Relaxed structures from a DFT study of a free-standing (-111) film of 5 cation layers cut from monoclinic (P21/c) ZrO2; with 4 × (O replaced by NH) on each face per 44 Å² cell

They can include metastable forms, forms that only their symmetry keeps from distorting, and reference structures, such as a clean host or a free molecule. Many lattices were held, and may come from another functional. Learned potentials proposed many of the starting structures, and made any amorphous part.

A film (8 H, 8 N, 32 O and 20 Zr atoms), relaxed in r2SCAN+rVV10:
68
Lattice="6.7597 0 0 3.2553 6.5656 0 0 0 31" pbc="T T F"
H 8.275 5.171 6.979
H 5.913 3.559 7.132
H 8.492 3.552 7.1
H 0.218 0.282 7.17
N 8.586 4.432 7.601
N 5.634 3.597 8.112
N 0.354 0.263 8.184
O 4.038 0.049 8.799
Zr 3.706 4.614 8.859
O 3.411 2.512 8.972
Zr 5.406 1.637 9.074
Zr 2.127 0.924 9.337
Zr 7.083 4.603 9.45
O 7.356 2.365 9.873
N 5.219 5.496 10.04
O 9.056 4.851 10.33
O 5.161 1.854 11.047
O 2.359 1.206 11.456
O 6.944 4.299 11.664
Zr 7.139 2.106 11.991
O 0.184 0.074 12.202
Zr 5.399 5.697 12.205
O 4.059 4.129 12.439
Zr 8.883 5.062 12.405
Zr 3.863 2.112 12.69
O 7.369 6.471 12.996
O 1.896 3.029 13.204
O 5.806 2.304 13.549
O 5.187 6.054 14.265
O 9.122 5.293 14.632
O 3.642 1.874 14.822
Zr 7.122 6.216 15.162
Zr 2.131 3.289 15.422
O 6.943 4.183 15.36
O 7.573 1.711 15.642
Zr 5.627 2.605 15.579
Zr 3.889 6.244 15.84
O 4.115 4.02 16.179
O 5.394 0.601 16.369
O 5.824 6.405 16.736
O 1.949 3.592 17.451
O 5.859 2.866 17.797
O 3.641 5.99 18.005
Zr 3.892 3.783 18.311
Zr 5.631 0.833 18.596
O 3.695 1.766 18.561
Zr 2.355 0.199 18.796
O 7.57 5.822 18.8
Zr 7.375 3.79 19.01
O 0.81 1.597 19.337
O 5.395 4.69 19.544
O 2.593 4.041 19.954
O 5.456 1.048 20.67
N 2.534 0.401 20.96
O 7.157 3.532 21.128
Zr 0.67 1.294 21.551
Zr 5.626 4.974 21.663
Zr 2.346 4.261 21.926
O 4.342 3.386 22.031
Zr 4.046 1.284 22.141
O 3.715 5.849 22.2
N 7.399 5.634 22.816
N 2.118 2.3 22.888
N 5.926 1.465 23.399
H 7.536 5.616 23.83
H 1.841 2.338 23.868
H 6.02 2.345 23.9
H 6.237 0.725 24.021

A film (8 H, 8 N, 32 O and 20 Zr atoms), relaxed in r2SCAN+rVV10:
68
Lattice="6.7597 0 0 3.2553 6.5656 0 0 0 31" pbc="T T F"
H 8.27 5.149 7.001
H 8.487 3.53 7.122
H 0.212 0.264 7.194
H 5.909 3.532 7.156
N 8.581 4.41 7.623
N 5.631 3.574 8.136
N 0.35 0.241 8.208
O 4.035 0.026 8.825
Zr 3.704 4.592 8.879
O 3.407 2.489 8.994
Zr 5.402 1.614 9.101
Zr 2.123 0.902 9.361
Zr 7.079 4.579 9.472
O 7.352 2.343 9.898
N 5.215 5.473 10.061
O 9.053 4.827 10.35
O 5.158 1.833 11.073
O 2.357 1.182 11.48
O 6.941 4.276 11.685
Zr 7.136 2.084 12.017
O 0.181 0.051 12.227
Zr 5.396 5.673 12.225
Zr 8.882 5.036 12.423
O 4.057 4.107 12.459
Zr 3.857 2.091 12.718
O 7.372 6.449 13.014
O 1.894 3.008 13.226
O 5.804 2.284 13.578
O 5.193 6.034 14.283
O 9.12 5.274 14.651
O 3.638 1.851 14.846
Zr 7.132 6.195 15.168
O 6.947 4.164 15.386
Zr 2.131 3.266 15.463
Zr 5.627 2.591 15.607
O 7.574 1.688 15.672
Zr 3.879 6.221 15.846
O 4.126 4.005 16.188
O 5.39 0.586 16.386
O 5.83 6.383 16.749
O 1.965 3.57 17.48
O 5.863 2.855 17.846
O 3.64 5.972 17.992
Zr 3.894 3.768 18.331
O 3.694 1.736 18.543
Zr 5.636 0.818 18.61
Zr 2.371 0.173 18.751
O 7.586 5.815 18.852
Zr 7.38 3.773 19.09
O 0.837 1.53 19.359
O 5.382 4.74 19.565
O 2.658 3.992 19.987
O 5.406 1.154 20.667
O 2.596 0.424 20.946
N 7.169 3.538 21.182
Zr 7.416 1.358 21.542
Zr 5.661 4.907 21.684
Zr 2.307 4.264 21.945
O 3.687 5.893 22.032
Zr 4.096 1.317 22.197
O 4.375 3.434 22.241
N 2.159 2.219 22.879
N 7.383 5.729 22.854
N 5.959 1.469 23.411
H 1.978 2.29 23.881
H 6.089 2.339 23.917
H 7.495 5.648 23.868
H 6.279 0.707 23.999

A film (8 H, 8 N, 32 O and 20 Zr atoms), relaxed in r2SCAN+rVV10:
68
Lattice="6.7597 0 0 3.2553 6.5656 0 0 0 31" pbc="T T F"
H 8.237 5.17 7.017
H 0.262 0.233 7.149
H 8.428 3.538 7.098
H 5.782 3.584 7.135
N 8.558 4.408 7.605
N 5.598 3.657 8.136
N 0.374 0.15 8.163
O 3.382 2.446 8.78
Zr 3.662 4.562 8.818
O 7.324 6.551 8.983
Zr 5.449 1.613 9.074
Zr 2.096 0.973 9.335
Zr 7.102 4.519 9.473
N 7.346 2.339 9.839
O 5.161 5.453 10.069
O 2.35 4.728 10.346
O 5.098 1.88 11.035
O 2.374 1.134 11.453
O 6.919 4.346 11.657
Zr 7.133 2.102 11.931
O 0.171 0.061 12.175
Zr 5.384 5.702 12.265
Zr 8.88 5.052 12.404
O 4.06 4.138 12.465
Zr 3.858 2.108 12.691
O 7.374 6.467 13.025
O 1.892 3.019 13.172
O 5.788 2.312 13.544
O 5.186 6.044 14.269
O 9.122 5.282 14.632
O 3.627 1.861 14.832
Zr 7.138 6.213 15.159
Zr 2.127 3.274 15.435
O 6.945 4.181 15.362
O 7.566 1.698 15.636
Zr 5.625 2.605 15.564
Zr 3.867 6.233 15.84
O 4.125 4.018 16.166
O 5.389 0.597 16.367
O 5.82 6.402 16.731
O 1.963 3.568 17.454
O 5.86 2.86 17.827
O 3.632 5.979 17.974
Zr 3.893 3.771 18.308
O 3.691 1.743 18.534
Zr 5.63 0.829 18.596
Zr 2.366 0.179 18.735
O 7.581 5.82 18.824
Zr 7.378 3.778 19.068
O 0.833 1.534 19.342
O 5.378 4.746 19.545
O 2.654 4.001 19.963
O 5.403 1.153 20.653
O 2.592 0.427 20.93
N 7.165 3.541 21.16
Zr 7.412 1.36 21.526
Zr 5.657 4.909 21.664
Zr 2.303 4.267 21.924
O 3.683 5.895 22.015
Zr 4.091 1.319 22.182
O 4.37 3.436 22.219
N 7.378 5.73 22.837
N 2.155 2.223 22.862
N 5.955 1.473 23.395
H 1.972 2.298 23.863
H 6.085 2.343 23.901
H 7.49 5.645 23.851
H 6.275 0.711 23.983

A film (8 H, 8 N, 32 O and 20 Zr atoms), relaxed in r2SCAN+rVV10:
68
Lattice="6.7597 0 0 3.2553 6.5656 0 0 0 30.9" pbc="T T F"
H 8.243 5.142 6.988
H 0.268 0.196 7.12
H 5.77 3.541 7.102
H 8.431 3.51 7.063
N 8.562 4.377 7.573
N 0.38 0.109 8.134
N 5.605 3.623 8.106
O 3.387 2.399 8.72
Zr 3.668 4.521 8.784
Zr 5.456 1.576 9.043
O 7.339 6.512 8.979
Zr 2.102 0.937 9.302
Zr 7.108 4.478 9.443
N 7.352 2.301 9.803
O 5.166 5.415 10.038
O 2.363 4.661 10.318
O 5.1 1.874 10.999
O 2.379 1.108 11.418
O 6.924 4.309 11.627
Zr 7.14 2.071 11.899
O 0.171 0.025 12.106
Zr 5.39 5.672 12.226
Zr 8.885 5.023 12.369
O 4.073 4.111 12.467
Zr 3.868 2.076 12.658
O 7.376 6.438 12.977
O 1.899 2.987 13.142
O 5.799 2.243 13.52
O 5.181 6.077 14.222
O 9.122 5.276 14.584
O 3.629 1.837 14.802
Zr 7.142 6.195 15.116
O 6.938 4.158 15.255
Zr 2.132 3.258 15.378
Zr 5.62 2.601 15.539
O 7.581 1.692 15.668
Zr 3.87 6.211 15.797
O 4.11 4.01 16.111
O 5.392 0.576 16.329
O 5.829 6.318 16.695
O 1.927 3.667 17.39
O 5.865 2.875 17.783
O 3.639 6 17.951
Zr 3.867 3.787 18.311
O 3.67 1.739 18.381
Zr 5.63 0.859 18.526
Zr 2.362 0.196 18.679
O 7.574 5.862 18.839
Zr 7.428 3.814 19.002
O 0.814 1.566 19.315
O 5.4 4.753 19.532
N 2.613 3.906 19.982
O 5.381 1.265 20.589
O 2.566 0.462 20.868
O 7.064 3.539 21.159
Zr 7.401 1.376 21.468
Zr 5.603 4.981 21.618
Zr 2.341 4.3 21.866
O 3.704 5.95 21.982
Zr 4.069 1.388 22.108
O 4.389 3.512 22.324
N 7.333 5.782 22.719
N 2.115 2.252 22.779
N 5.931 1.483 23.328
H 7.479 5.663 23.725
H 6.041 2.348 23.847
H 1.994 2.384 23.784
H 6.25 0.718 23.912
